Relaxed point defects in Ca2Mg3ZnN4 (P-3m1)

Each is one defect in a periodic cell, named by the atoms that it adds and removes. Nearby atoms may have rearranged, and its site needn't be the most stable one. Unless it was free, the lattice is the bulk crystal's, which may come from another functional.

One interstitial Ca atom (Ca25Mg36N48Zn12, charge +2), loosely relaxed in r2SCAN:
121
Lattice="0 -12.1079 0 -10.4857 -6.0539 0 0 0 -12.1578" pbc="T T T"
Ca -8.744 -15.087 -12.079
Ca -3.532 -12.135 -12.08
Ca 0 -12.103 -12.081
Ca -8.692 -9.099 -12.079
Ca -5.26 -9.072 -12.089
Ca -1.738 -9.033 -12.08
Ca -6.953 -6.08 -12.08
Ca 0 -6.076 -12.093
Ca -5.224 -3.015 -12.092
Ca -1.794 -3.045 -12.079
N -3.493 -10.089 -10.572
N -6.989 -4.034 -10.572
N 0 -4.036 -10.573
N -10.484 -16.155 -10.52
N -8.729 -13.113 -10.509
N -5.25 -13.109 -10.509
N -6.992 -10.099 -10.508
N -8.752 -7.055 -10.522
N -5.236 -7.056 -10.51
N -1.758 -7.058 -10.509
N -3.493 -4.046 -10.51
N -1.735 -1.002 -10.522
Zn -6.988 -8.073 -10.006
Zn -0.001 -8.067 -10.006
Zn -3.498 -2.02 -10.008
Mg -6.987 -14.163 -9.927
Mg -8.772 -11.082 -9.926
Mg -5.209 -11.077 -9.928
Mg -1.789 -11.073 -9.927
Mg -3.497 -8.109 -9.928
Mg -8.693 -5.02 -9.926
Mg -5.274 -5.024 -9.926
Mg -1.713 -5.027 -9.925
Mg 0.001 -2.069 -9.926
Mg -10.484 -16.092 -8.31
Mg -8.772 -13.132 -8.31
Mg -5.21 -13.137 -8.31
Mg -6.989 -10.052 -8.31
Mg -8.694 -7.086 -8.312
Mg -5.274 -7.082 -8.311
Mg -1.714 -7.079 -8.31
Mg -3.498 -3.996 -8.311
Mg -1.79 -1.034 -8.311
Zn -3.498 -10.088 -8.232
Zn -6.987 -4.033 -8.23
Zn -0.002 -4.039 -8.231
N -10.485 -14.124 -7.664
N -6.992 -14.115 -7.729
N -8.729 -11.1 -7.727
N -5.25 -11.105 -7.729
N -1.734 -11.105 -7.718
N -10.484 -8.058 -7.716
N -6.989 -8.071 -7.666
N -3.493 -8.062 -7.73
N -8.748 -5.051 -7.716
N -5.234 -5.051 -7.727
N -1.758 -5.047 -7.726
N -3.494 -2.017 -7.665
Ca -8.693 -15.117 -6.157
Ca -3.53 -12.078 -6.158
Ca -8.742 -9.125 -6.156
Ca -1.791 -9.063 -6.158
Ca -10.485 -6.053 -6.158
Ca -6.953 -6.025 -6.157
Ca -1.739 -3.071 -6.157
Ca -5.261 -15.143 -6.147
Ca -6.99 -12.108 -6.073
Ca -5.223 -9.09 -6.148
Ca -3.496 -6.057 -6.072
Ca 0 -6.032 -6.144
N -10.484 -10.18 -4.678
N -3.575 -10.042 -4.678
N -6.909 -3.988 -4.678
N -8.725 -13.126 -4.444
N -5.24 -13.101 -4.442
N -7.005 -10.095 -4.44
N 0 -10.108 -4.365
N -8.754 -7.051 -4.366
N -1.76 -7.071 -4.441
N -5.246 -7.046 -4.44
N -3.478 -4.041 -4.443
N -1.729 -0.998 -4.365
Zn -6.949 -8.095 -4.13
Zn 0.001 -8.026 -4.131
Zn -3.532 -2.04 -4.132
Mg -6.978 -14.192 -3.863
Mg -8.801 -11.076 -3.863
Mg -5.19 -11.056 -3.863
Mg -2.019 -10.941 -3.886
Mg -10.483 -8.384 -3.885
Mg -3.506 -8.137 -3.863
Mg -5.293 -5.001 -3.863
Mg -1.681 -5.021 -3.863
Mg -8.464 -4.887 -3.888
Ca -0.001 -12.106 -3.04
Mg -5.19 -13.159 -2.217
Mg -8.801 -13.138 -2.218
Mg -6.979 -10.023 -2.215
Mg 0.001 -9.775 -2.193
Mg -8.464 -7.219 -2.193
Mg -5.293 -7.105 -2.215
Mg -1.683 -7.086 -2.215
Mg -3.507 -3.966 -2.216
Mg -2.019 -1.164 -2.194
Zn -6.951 -16.12 -1.949
Zn -3.535 -10.066 -1.948
Zn -0.001 -4.078 -1.948
N -1.73 -11.108 -1.712
N -10.484 -8.051 -1.712
N -8.754 -5.055 -1.716
N -7.005 -14.119 -1.637
N -8.726 -11.088 -1.637
N -5.239 -11.114 -1.638
N -3.479 -8.067 -1.637
N -5.244 -5.059 -1.638
N -1.76 -5.034 -1.637
N -3.574 -14.17 -1.401
N -10.483 -14.033 -1.402
N -6.908 -8.117 -1.4
Ca -6.99 -12.106 -0.007
Ca -3.496 -6.053 -0.006

One interstitial Mg atom (Ca24Mg37N48Zn12, charge +2), relaxed in r2SCAN:
121
Lattice="0 -12.1079 0 -10.4857 -6.0539 0 0 0 -12.1578" pbc="T T T"
Ca -8.748 -15.09 -12.085
Ca -10.484 -12.116 -12.112
Ca -3.528 -12.137 -12.087
Ca 0.001 -12.106 -12.134
Ca -8.694 -9.094 -12.087
Ca -5.252 -9.076 -12.111
Ca -1.737 -9.038 -12.086
Ca -6.957 -6.083 -12.086
Ca -5.234 -3.021 -12.112
Ca -1.792 -3.039 -12.086
N -3.493 -10.09 -10.585
N -6.992 -4.036 -10.586
N 0 -4.031 -10.586
N -10.485 -16.15 -10.522
N -8.727 -13.112 -10.513
N -5.251 -13.109 -10.513
N -6.992 -10.098 -10.511
N -8.746 -7.058 -10.523
N -5.235 -7.056 -10.513
N -1.758 -7.058 -10.514
N -3.493 -4.045 -10.512
N -1.741 -1.005 -10.523
Zn -6.988 -8.073 -10.013
Zn 0.001 -8.067 -10.013
Zn -3.498 -2.019 -10.014
Mg -6.987 -14.167 -9.927
Mg -8.776 -11.079 -9.929
Mg -5.207 -11.075 -9.928
Mg -1.786 -11.076 -9.931
Mg -3.497 -8.113 -9.928
Mg -8.698 -5.022 -9.931
Mg -5.278 -5.022 -9.928
Mg -1.709 -5.025 -9.928
Mg 0 -2.062 -9.93
Mg -8.775 -13.135 -8.31
Mg -5.208 -13.139 -8.309
Mg -6.988 -10.046 -8.309
Mg 0.001 -10.044 -8.306
Mg -8.699 -7.084 -8.306
Mg -5.277 -7.085 -8.31
Mg -1.71 -7.081 -8.31
Mg -3.498 -3.992 -8.309
Mg -1.786 -1.03 -8.307
Zn -3.499 -10.088 -8.224
Zn -6.987 -4.033 -8.223
Zn 0 -4.038 -8.224
N -6.992 -14.115 -7.724
N -8.728 -11.102 -7.725
N -5.251 -11.105 -7.724
N -1.74 -11.102 -7.715
N -6.992 -8.069 -7.651
N -3.493 -8.062 -7.725
N 0.001 -8.074 -7.652
N -5.234 -5.051 -7.724
N -8.744 -5.048 -7.714
N -1.757 -5.048 -7.724
N -3.492 -2.015 -7.652
N 0.001 -2.01 -7.713
Ca -8.695 -15.121 -6.15
Ca -3.526 -12.076 -6.151
Ca -8.746 -9.124 -6.151
Ca -1.789 -9.066 -6.151
Ca -6.957 -6.023 -6.15
Ca -1.738 -3.07 -6.151
Ca -10.484 -12.098 -6.125
Ca -6.992 -12.106 -6.077
Ca -0.001 -12.105 -6.103
Ca -5.233 -9.085 -6.126
Ca -3.496 -6.054 -6.077
Ca -5.25 -3.031 -6.126
N -6.925 -16.105 -4.653
N -3.56 -10.051 -4.654
N 0 -4.109 -4.655
N -8.735 -13.135 -4.438
N -5.229 -13.103 -4.439
N -7.008 -10.082 -4.438
N -1.752 -7.079 -4.438
N -5.258 -7.05 -4.438
N -3.477 -4.029 -4.438
N 0 -10.193 -4.33
N -8.831 -7.008 -4.333
N -1.657 -0.955 -4.331
Zn -6.979 -8.078 -4.087
Zn 0 -8.06 -4.088
Zn -3.505 -2.023 -4.088
Mg -6.98 -14.191 -3.863
Mg -8.801 -11.074 -3.864
Mg -5.189 -11.056 -3.864
Mg -1.976 -10.965 -3.891
Mg -10.484 -8.335 -3.891
Mg -3.505 -8.137 -3.863
Mg -5.295 -5.003 -3.863
Mg -1.684 -5.019 -3.863
Mg -8.508 -4.913 -3.892
Mg 0 0.001 -3.039
Mg -5.19 -13.158 -2.216
Mg -8.801 -13.14 -2.216
Mg -6.981 -10.022 -2.215
Mg 0.001 -9.825 -2.187
Mg -8.509 -7.194 -2.188
Mg -5.294 -7.103 -2.216
Mg -1.685 -7.087 -2.216
Mg -3.505 -3.968 -2.216
Mg -1.976 -1.14 -2.187
Zn -6.98 -16.135 -1.992
Zn -3.507 -10.082 -1.991
Zn 0 -4.047 -1.992
N -1.655 -11.152 -1.747
N -8.829 -5.097 -1.749
N 0.001 -1.913 -1.747
N -7.008 -14.131 -1.64
N -8.734 -11.08 -1.642
N -5.228 -11.11 -1.642
N -3.476 -8.078 -1.641
N -5.256 -5.057 -1.641
N -1.751 -5.026 -1.641
N -6.924 -8.108 -1.426
N 0.001 -7.996 -1.424
N -3.56 -2.055 -1.425
Ca -6.989 -12.105 -0.002
Ca -3.496 -6.053 -0.002

One interstitial Zn atom (Ca24Mg36N48Zn13, charge +2), relaxed in r2SCAN:
121
Lattice="0 -12.1079 0 -10.4857 -6.0539 0 0 0 -12.1578" pbc="T T T"
Ca -6.991 -12.105 -12.154
Ca -3.498 -6.053 -12.154
Ca -8.735 -15.121 -12.128
Ca -10.482 -12.149 -12.12
Ca -3.509 -12.11 -12.129
Ca -8.726 -9.091 -12.129
Ca -5.28 -9.059 -12.121
Ca -1.752 -9.068 -12.128
Ca -10.484 -6.053 -12.127
Ca -6.976 -6.057 -12.128
Ca -5.204 -3.006 -12.12
Ca -1.759 -3.036 -12.129
N -3.498 -10.088 -10.617
N -6.987 -4.034 -10.618
N 0 -4.037 -10.618
N -8.732 -13.117 -10.526
N -5.246 -13.111 -10.528
N -6.993 -10.093 -10.525
N 0 -10.093 -10.543
N -8.743 -7.06 -10.542
N -5.241 -7.058 -10.525
N -1.754 -7.061 -10.528
N -3.491 -4.04 -10.526
N -1.744 -1.006 -10.544
Zn -6.984 -8.075 -10.07
Zn 0 -8.064 -10.07
Zn -3.502 -2.021 -10.07
Mg -6.988 -14.177 -9.94
Mg -8.783 -11.074 -9.942
Mg -5.199 -11.071 -9.939
Mg -1.797 -11.07 -9.945
Mg -3.497 -8.122 -9.941
Mg -8.688 -5.016 -9.946
Mg -5.285 -5.018 -9.941
Mg -1.701 -5.02 -9.939
Mg -0.001 -2.074 -9.944
Mg -1.825 -13.16 -8.354
Mg 0 -9.999 -8.353
Mg -8.66 -7.107 -8.353
Mg -8.783 -13.14 -8.319
Mg -5.2 -13.144 -8.321
Mg -6.988 -10.037 -8.318
Mg -5.286 -7.09 -8.319
Mg -1.703 -7.086 -8.321
Mg -3.497 -3.984 -8.319
Zn -3.505 -10.083 -8.197
Zn -6.98 -4.03 -8.197
Zn 0 -4.046 -8.197
N -1.736 -11.104 -7.753
N -8.748 -5.049 -7.752
N 0 -2.005 -7.75
N -6.992 -14.115 -7.73
N -8.727 -11.101 -7.732
N -5.25 -11.106 -7.729
N -3.492 -8.061 -7.731
N -5.234 -5.052 -7.732
N -1.757 -5.048 -7.729
N -3.494 -14.124 -7.637
N -6.991 -8.07 -7.633
N 0 -8.072 -7.637
Ca 0 -12.106 -6.389
Ca -8.708 -15.117 -6.12
Ca -10.483 -12.132 -6.109
Ca -6.995 -12.107 -6.108
Ca -3.522 -12.089 -6.12
Ca -8.739 -9.114 -6.119
Ca -5.262 -9.068 -6.111
Ca -1.776 -9.065 -6.118
Ca -3.498 -6.054 -6.107
Ca -6.962 -6.035 -6.118
Ca -1.747 -3.059 -6.12
Ca -5.22 -3.016 -6.111
N -6.903 -16.092 -4.648
N -3.581 -10.039 -4.647
N -0.001 -4.134 -4.648
N -8.727 -13.154 -4.433
N -5.216 -13.087 -4.438
N 0.001 -10.18 -4.365
N -7.028 -10.08 -4.436
N -1.759 -7.099 -4.437
N -8.817 -7.016 -4.366
N -5.27 -7.035 -4.435
N -3.457 -4.025 -4.435
N -1.668 -0.962 -4.364
Zn -6.967 -8.085 -3.956
Zn 0.001 -8.046 -3.954
Zn -3.517 -2.03 -3.955
Mg -6.955 -14.174 -3.871
Mg -8.798 -11.103 -3.873
Mg -5.217 -11.043 -3.871
Mg -3.53 -8.12 -3.871
Mg -1.687 -5.05 -3.87
Mg -5.268 -4.99 -3.872
Zn 0 -12.106 -3.778
Mg -2.041 -10.932 -3.797
Mg -8.443 -4.874 -3.796
Mg 0 -2.355 -3.796
Mg -8.77 -13.159 -2.212
Mg -5.19 -13.122 -2.215
Mg -7.011 -10.039 -2.214
Mg -0.001 -10 -2.173
Mg -8.66 -7.107 -2.175
Mg -5.295 -7.069 -2.214
Mg -1.715 -7.105 -2.215
Mg -3.474 -3.986 -2.212
Mg -1.824 -1.053 -2.173
Zn -6.901 -16.09 -1.968
Zn -3.584 -10.038 -1.968
Zn -0.001 -4.137 -1.969
N -6.974 -14.107 -1.634
N -8.73 -11.12 -1.637
N -5.266 -11.094 -1.636
N -1.765 -11.089 -1.648
N -10.484 -8.092 -1.648
N -3.51 -8.054 -1.635
N -1.755 -5.068 -1.634
N -8.719 -5.034 -1.649
N -5.22 -5.04 -1.636
N -6.981 -8.075 -1.544
N 0 -8.062 -1.543
N -3.503 -2.022 -1.545
